Relaxed structures: Pm-3m FeCo(110) on P63mc BeO(10-10)

5 cells of FeCo(110) on 5 of BeO(10-10), with [1-11] along [1-21-3]; the film is strained by +4.8% and −1.0% in the plane and −2.1% along its normal. The learned potential PET-MAD placed the film on the substrate, for up to three pairs of terminations. DFT then relaxed up to 6 Å on each side of the interface, with the rest of the substrate held and the rest of the film rigid, and the same atoms of each slab alone.

The interface (70 Be, 30 Co, 30 Fe and 70 O atoms), relaxed in r2SCAN+rVV10:
200
Lattice="2.6887 4.3662 0 -10.7548 4.3662 0 0 0 40.32" pbc="T T F"
O -5.379 2.743 6.936
O -2.69 2.743 6.936
O -0.001 2.743 6.936
O -8.067 7.109 6.936
O -5.379 7.109 6.936
Be -8.068 4.226 7.159
Be -5.379 4.226 7.159
Be -2.69 4.226 7.159
Be -0.002 4.226 7.159
Be -8.068 8.592 7.159
Be -4.034 2.197 7.57
Be -1.345 2.197 7.57
Be 1.344 2.197 7.57
O -9.412 4.905 7.636
O -6.724 4.905 7.636
O -4.035 4.905 7.636
O -1.346 4.905 7.636
O 1.342 4.905 7.636
Be -6.723 6.563 7.57
Be -4.034 6.563 7.57
O -4.034 2.722 9.229
O -1.345 2.722 9.229
O 1.343 2.722 9.229
O -6.723 7.088 9.229
O -4.034 7.088 9.229
Be -9.41 4.351 9.26
Be -6.722 4.351 9.26
Be -4.033 4.351 9.26
Be -1.344 4.351 9.26
Be 1.344 4.351 9.26
O 0 0.537 9.987
Be -5.378 2.193 9.98
Be -2.689 2.193 9.98
Be -0.001 2.193 9.98
O -8.066 4.903 9.987
O -5.377 4.903 9.987
O -2.689 4.903 9.987
O 0 4.903 9.987
Be -8.066 6.559 9.98
Be -5.378 6.559 9.98
Be 0 0 11.542
O -5.377 2.716 11.542
O -2.689 2.716 11.542
O 0 2.716 11.542
Be -8.066 4.366 11.542
Be -5.377 4.366 11.542
Be -2.689 4.366 11.542
Be 0 4.366 11.542
O -8.066 7.082 11.542
O -5.377 7.082 11.542
Be -4.033 2.183 12.318
Be -1.344 2.183 12.318
Be 1.344 2.183 12.318
O -9.41 4.899 12.318
O -6.722 4.899 12.318
O -4.033 4.899 12.318
O -1.344 4.899 12.318
O 1.344 4.899 12.318
Be -6.722 6.549 12.318
Be -4.033 6.549 12.318
O -4.033 2.716 13.87
O -1.344 2.716 13.87
O 1.344 2.716 13.87
Be -9.41 4.366 13.87
Be -6.722 4.366 13.87
Be -4.033 4.366 13.87
Be -1.344 4.366 13.87
Be 1.344 4.366 13.87
O -6.722 7.082 13.87
O -4.033 7.082 13.87
O 0 0.533 14.646
Be -5.377 2.183 14.646
Be -2.689 2.183 14.646
Be 0 2.183 14.646
O -8.066 4.899 14.646
O -5.377 4.899 14.646
O -2.689 4.899 14.646
O 0 4.899 14.646
Be -8.066 6.549 14.646
Be -5.377 6.549 14.646
Be 0 0 16.199
O -5.377 2.716 16.199
O -2.689 2.716 16.199
O 0 2.716 16.199
Be -8.066 4.366 16.199
Be -5.377 4.366 16.199
Be -2.689 4.366 16.199
Be 0 4.366 16.199
O -8.066 7.082 16.199
O -5.377 7.082 16.199
Be -4.033 2.183 16.975
Be -1.344 2.183 16.975
Be 1.344 2.183 16.975
O -9.41 4.899 16.975
O -6.722 4.899 16.975
O -4.033 4.899 16.975
O -1.344 4.899 16.975
O 1.344 4.899 16.975
Be -6.722 6.549 16.975
Be -4.033 6.549 16.975
O -4.043 2.71 18.527
O -1.349 2.712 18.526
O 1.351 2.72 18.529
Be -9.405 4.375 18.536
Be -6.721 4.368 18.533
Be -4.041 4.364 18.524
Be -1.346 4.362 18.527
Be 1.348 4.37 18.532
O -6.72 7.087 18.532
O -4.034 7.08 18.534
O 0.002 0.542 19.303
Be -2.702 2.164 19.275
Be 0.004 2.18 19.281
O -8.063 4.912 19.303
O -5.377 4.895 19.297
O -2.694 4.888 19.287
O 0.002 4.894 19.297
Be -5.375 6.542 19.293
Be -2.695 6.53 19.299
Be -8.06 6.554 19.296
O -2.728 2.691 20.837
O -0.002 2.727 20.845
Be 0.015 0.048 20.905
O -5.388 2.697 20.893
Be -5.373 4.35 20.883
Be -2.725 4.34 20.852
Be -8.06 4.393 20.899
Be 0.006 4.368 20.882
O -8.053 7.133 20.876
O -5.367 7.111 20.861
Be -1.383 2.163 21.513
O -1.335 0.575 21.631
Be -4.052 2.081 21.592
O -1.37 4.849 21.56
O -4.04 4.902 21.567
O -9.391 4.973 21.612
O -6.702 4.957 21.557
Be -9.406 6.544 21.56
Be -6.701 6.532 21.554
Be -4.057 6.478 21.589
Fe -1.608 4.32 23.549
Fe -6.57 5.04 23.583
Co 0.759 3.778 23.739
Co -4.084 4.709 23.683
Co -8.983 5.482 23.719
Fe -0.667 1.617 23.757
Fe -5.419 2.558 23.822
Co -5.174 7.233 23.826
Fe -7.566 7.61 23.765
Co -3.017 2.158 23.858
Co -0.073 0.285 25.689
Fe 1.27 2.465 25.654
Co -1.129 2.953 25.665
Fe -3.55 3.418 25.682
Co -5.989 3.817 25.707
Fe -8.408 4.214 25.681
Fe 0.199 5.102 25.675
Co -2.202 5.549 25.689
Fe -4.64 5.96 25.673
Co -7.078 6.368 25.682
Fe -0.605 1.618 27.655
Co -3.019 2.059 27.668
Fe -5.44 2.488 27.665
Co 0.744 3.791 27.666
Fe -1.674 4.237 27.664
Co -4.097 4.676 27.686
Fe -6.52 5.104 27.68
Co -8.943 5.538 27.67
Co -5.175 7.283 27.674
Fe -7.595 7.713 27.663
Co -0.069 0.301 29.65
Fe 1.275 2.484 29.65
Co -1.145 2.921 29.65
Fe -3.565 3.357 29.65
Co -5.985 3.794 29.65
Fe -8.404 4.23 29.65
Fe 0.2 5.104 29.65
Co -2.22 5.54 29.65
Fe -4.64 5.977 29.65
Co -7.06 6.413 29.65
Fe -0.607 1.611 31.607
Co -3.027 2.047 31.607
Fe -5.447 2.484 31.607
Co 0.737 3.794 31.607
Fe -1.683 4.23 31.607
Co -4.102 4.667 31.607
Fe -6.522 5.104 31.607
Co -8.942 5.54 31.607
Co -5.178 7.287 31.607
Fe -7.598 7.723 31.607
Co -0.069 0.301 33.564
Fe 1.275 2.484 33.564
Co -1.145 2.921 33.564
Fe -3.565 3.357 33.564
Co -5.985 3.794 33.564
Fe -8.404 4.23 33.564
Fe 0.2 5.104 33.564
Co -2.22 5.54 33.564
Fe -4.64 5.977 33.564
Co -7.06 6.413 33.564

The strained slab of Pm-3m FeCo(110) alone (30 Co and 30 Fe atoms), relaxed in r2SCAN+rVV10:
60
Lattice="2.6887 4.3662 0 -10.7548 4.3662 0 0 0 23.04" pbc="T T F"
Fe -0.614 1.556 6.565
Co -3.034 1.995 6.629
Fe -5.454 2.43 6.566
Co 0.73 3.741 6.628
Fe -1.69 4.179 6.566
Co -4.11 4.614 6.628
Fe -6.53 5.05 6.566
Co -8.949 5.489 6.629
Co -5.185 7.234 6.628
Fe -7.605 7.673 6.565
Co -0.075 0.249 8.538
Fe 1.269 2.433 8.516
Co -1.151 2.868 8.537
Fe -3.57 3.306 8.516
Co -5.99 3.742 8.537
Fe -8.41 4.178 8.516
Fe 0.193 5.051 8.516
Co -2.226 5.49 8.538
Fe -4.646 5.925 8.516
Co -7.066 6.361 8.537
Fe -0.616 1.557 10.515
Co -3.035 1.995 10.521
Fe -5.455 2.431 10.515
Co 0.729 3.74 10.522
Fe -1.69 4.178 10.515
Co -4.111 4.614 10.522
Fe -6.53 5.051 10.515
Co -8.95 5.487 10.521
Co -5.186 7.233 10.521
Fe -7.606 7.67 10.515
Co -0.076 0.248 12.499
Fe 1.268 2.432 12.499
Co -1.152 2.868 12.499
Fe -3.572 3.305 12.499
Co -5.991 3.741 12.499
Fe -8.411 4.178 12.499
Fe 0.193 5.051 12.499
Co -2.227 5.488 12.499
Fe -4.647 5.925 12.499
Co -7.067 6.361 12.499
Fe -0.614 1.558 14.456
Co -3.034 1.995 14.456
Fe -5.454 2.432 14.456
Co 0.73 3.741 14.456
Fe -1.69 4.178 14.456
Co -4.109 4.615 14.456
Fe -6.529 5.051 14.456
Co -8.949 5.488 14.456
Co -5.185 7.234 14.456
Fe -7.605 7.671 14.456
Co -0.076 0.248 16.413
Fe 1.268 2.432 16.413
Co -1.152 2.868 16.413
Fe -3.572 3.305 16.413
Co -5.991 3.741 16.413
Fe -8.411 4.178 16.413
Fe 0.193 5.051 16.413
Co -2.227 5.488 16.413
Fe -4.647 5.925 16.413
Co -7.067 6.361 16.413
